Relaxed surfaces of MgP12Th10Ba (P63/mmc)

Miller indices refer to the conventional cell with roughly a = 4.2 Å, c = 81.7 Å. A slab's termination, or an adsorbate's site, needn't be the most stable one. Unless it was free, the lattice is the bulk crystal's, which may come from another functional.

A (0001) slab (4 Ba, 4 Mg, 48 P and 40 Th atoms), relaxed in r2SCAN:
96
Lattice="4.1643 0 0 0 7.2127 0 0 0 97.4312" pbc="T T F"
Mg 0 7.153 8.491
P 2.082 1.162 9.251
P 0 4.856 9.413
Th 0 2.462 10.899
Th 2.082 5.981 11.015
P 0 0.049 12.668
P 2.082 3.581 12.657
Th 2.082 1.214 14.38
Th 0 4.817 14.363
P 0 2.417 16.056
P 2.082 6.017 16.051
Th 0 0.009 17.74
Th 2.082 3.617 17.741
P 2.082 1.211 19.425
P 0 4.819 19.426
Th 0 2.413 21.102
Th 2.082 6.021 21.101
P 0 0.009 22.815
P 2.082 3.615 22.814
Th 2.082 1.21 24.536
Th 0 4.817 24.536
P 0 2.412 26.134
P 2.082 6.019 26.135
Ba 0 0.007 28.303
Ba 2.082 3.613 28.304
P 0 2.411 30.473
P 2.082 6.017 30.473
Th 2.082 1.208 32.071
Th 0 4.815 32.071
P 0 0.006 33.793
P 2.082 3.612 33.793
Th 0 2.41 35.505
Th 2.082 6.016 35.505
P 2.082 1.207 37.181
P 0 4.813 37.181
Th 0 0.004 38.868
Th 2.082 3.611 38.868
P 0 2.408 40.555
P 2.082 6.014 40.555
Th 2.082 1.205 42.231
Th 0 4.812 42.231
P 0 0.003 43.947
P 2.082 3.609 43.947
Th 2.082 6.013 45.65
Th 0 2.406 45.65
P 2.082 1.204 47.246
P 0 4.81 47.245
Mg 2.082 3.607 48.716
Mg 0 7.212 48.716
P 0 2.403 50.186
P 2.082 6.009 50.186
Th 2.082 1.2 51.781
Th 0 4.806 51.782
P 2.082 3.604 53.484
P 0 7.21 53.484
Th 0 2.401 55.2
Th 2.082 6.008 55.2
P 2.082 1.198 56.877
P 0 4.805 56.877
Th 2.082 3.602 58.563
Th 0 7.208 58.563
P 0 2.399 60.25
P 2.082 6.006 60.25
Th 2.082 1.197 61.927
Th 0 4.803 61.927
P 2.082 3.601 63.639
P 0 7.207 63.639
Th 0 2.398 65.36
Th 2.082 6.004 65.36
P 2.082 1.196 66.958
P 0 4.802 66.958
Ba 2.082 3.599 69.128
Ba 0 7.206 69.128
P 2.082 1.194 71.298
P 0 4.801 71.297
Th 0 2.396 72.895
Th 2.082 6.002 72.896
P 2.082 3.597 74.616
P 0 7.204 74.617
Th 2.082 1.194 76.33
Th 0 4.798 76.33
P 0 2.395 78.006
P 2.082 6 78.005
Th 2.082 3.597 79.691
Th 0 7.202 79.691
P 2.082 1.19 81.375
P 0 4.802 81.381
Th 0 2.393 83.051
Th 2.082 6.002 83.068
P 0 0.026 84.774
P 2.082 3.557 84.763
Th 0 4.838 86.416
Th 2.082 1.144 86.533
P 2.082 5.963 88.018
P 0 2.444 88.181
Mg 2.082 3.666 88.941

A (0001) slab (4 Ba, 4 Mg, 48 P and 40 Th atoms), relaxed in r2SCAN:
96
Lattice="4.1643 0 0 0 7.2127 0 0 0 97.4312" pbc="T T F"
Ba 0 7.145 8.2
P 2.082 1.17 10.018
P 0 4.84 10.129
Th 0 2.428 11.611
Th 2.082 5.986 11.682
P 0 0.024 13.39
P 2.082 3.588 13.379
Th 2.082 1.205 15.101
Th 0 4.806 15.092
P 0 2.406 16.774
P 2.082 6.009 16.77
Th 0 0.001 18.46
Th 2.082 3.608 18.46
P 2.082 1.203 20.145
P 0 4.81 20.145
Th 0 2.405 21.822
Th 2.082 6.012 21.821
P 0 0.001 23.538
P 2.082 3.607 23.537
Th 2.082 1.203 25.24
Th 0 4.81 25.239
P 0 2.405 26.836
P 2.082 6.012 26.837
Mg 0 0.001 28.305
Mg 2.082 3.608 28.305
P 2.082 1.204 29.775
P 0 4.811 29.775
Th 0 2.406 31.371
Th 2.082 6.013 31.371
P 0 0.002 33.073
P 2.082 3.609 33.073
Th 2.082 1.204 34.79
Th 0 4.81 34.79
P 0 2.406 36.466
P 2.082 6.013 36.466
Th 0 0.002 38.152
Th 2.082 3.609 38.152
P 2.082 1.204 39.838
P 0 4.811 39.838
Th 0 2.407 41.515
Th 2.082 6.013 41.515
P 0 0.002 43.227
P 2.082 3.608 43.227
Th 2.082 1.204 44.948
Th 0 4.811 44.948
P 0 2.406 46.546
P 2.082 6.012 46.547
Ba 0 0.001 48.716
Ba 2.082 3.607 48.716
P 0 2.406 50.885
P 2.082 6.012 50.885
Th 2.082 1.204 52.483
Th 0 4.811 52.483
P 0 0.002 54.204
P 2.082 3.608 54.204
Th 0 2.407 55.916
Th 2.082 6.013 55.916
P 2.082 1.204 57.593
P 0 4.811 57.593
Th 0 0.002 59.279
Th 2.082 3.609 59.279
P 0 2.406 60.966
P 2.082 6.013 60.966
Th 2.082 1.204 62.642
Th 0 4.81 62.642
P 0 0.002 64.358
P 2.082 3.609 64.358
Th 0 2.406 66.06
Th 2.082 6.013 66.06
P 2.082 1.204 67.657
P 0 4.811 67.657
Mg 0 0.002 69.126
Mg 2.082 3.607 69.126
P 0 2.405 70.595
P 2.082 6.012 70.595
Th 2.082 1.204 72.192
Th 0 4.809 72.191
P 0 0.001 73.894
P 2.082 3.607 73.893
Th 0 2.406 75.61
Th 2.082 6.011 75.609
P 2.082 1.204 77.286
P 0 4.81 77.286
Th 0 0.002 78.972
Th 2.082 3.607 78.972
P 0 2.403 80.661
P 2.082 6.012 80.657
Th 2.082 1.2 82.34
Th 0 4.811 82.33
P 2.082 3.63 84.042
P 0 7.194 84.053
Th 0 2.38 85.75
Th 2.082 6.034 85.821
P 2.082 1.234 87.302
P 0 4.776 87.413
Ba 2.082 3.538 89.232

A (0001) slab with Ba beyond the crystal's formula (3 Ba, 2 Mg, 24 P and 20 Th atoms), relaxed in r2SCAN:
49
Lattice="4.1643 0 0 -2.0821 3.6064 0 0 0 97.4312" pbc="T T F"
Ba 0 0 8.083
P 0 2.404 10.03
Th 2.082 1.202 11.68
P 0 0 13.387
Th 0 2.404 15.094
P 2.082 1.202 16.766
Th 0 0 18.449
P 0 2.404 20.144
Th 2.082 1.202 21.824
P 0 0 23.534
Th 0 2.404 25.237
P 2.082 1.202 26.836
Mg 0 0 28.301
P 0 2.404 29.775
Th 2.082 1.202 31.368
P 0 0 33.073
Th 0 2.404 34.79
P 2.082 1.202 36.465
Th 0 0 38.152
P 0 2.404 39.838
Th 2.082 1.202 41.514
P 0 0 43.227
Th 0 2.404 44.948
P 2.082 1.202 46.546
Ba 0 0 48.716
P 2.082 1.202 50.885
Th 0 2.404 52.483
P 0 0 54.205
Th 2.082 1.202 55.917
P 0 2.404 57.593
Th 0 0 59.279
P 2.082 1.202 60.966
Th 0 2.404 62.641
P 0 0 64.358
Th 2.082 1.202 66.063
P 0 2.404 67.656
Mg 0 0 69.131
P 2.082 1.202 70.595
Th 0 2.404 72.195
P 0 0 73.897
Th 2.082 1.202 75.608
P 0 2.404 77.288
Th 0 0 78.982
P 2.082 1.202 80.665
Th 0 2.404 82.337
P 0 0 84.044
Th 2.082 1.202 85.751
P 0 2.404 87.401
Ba 0 0 89.348
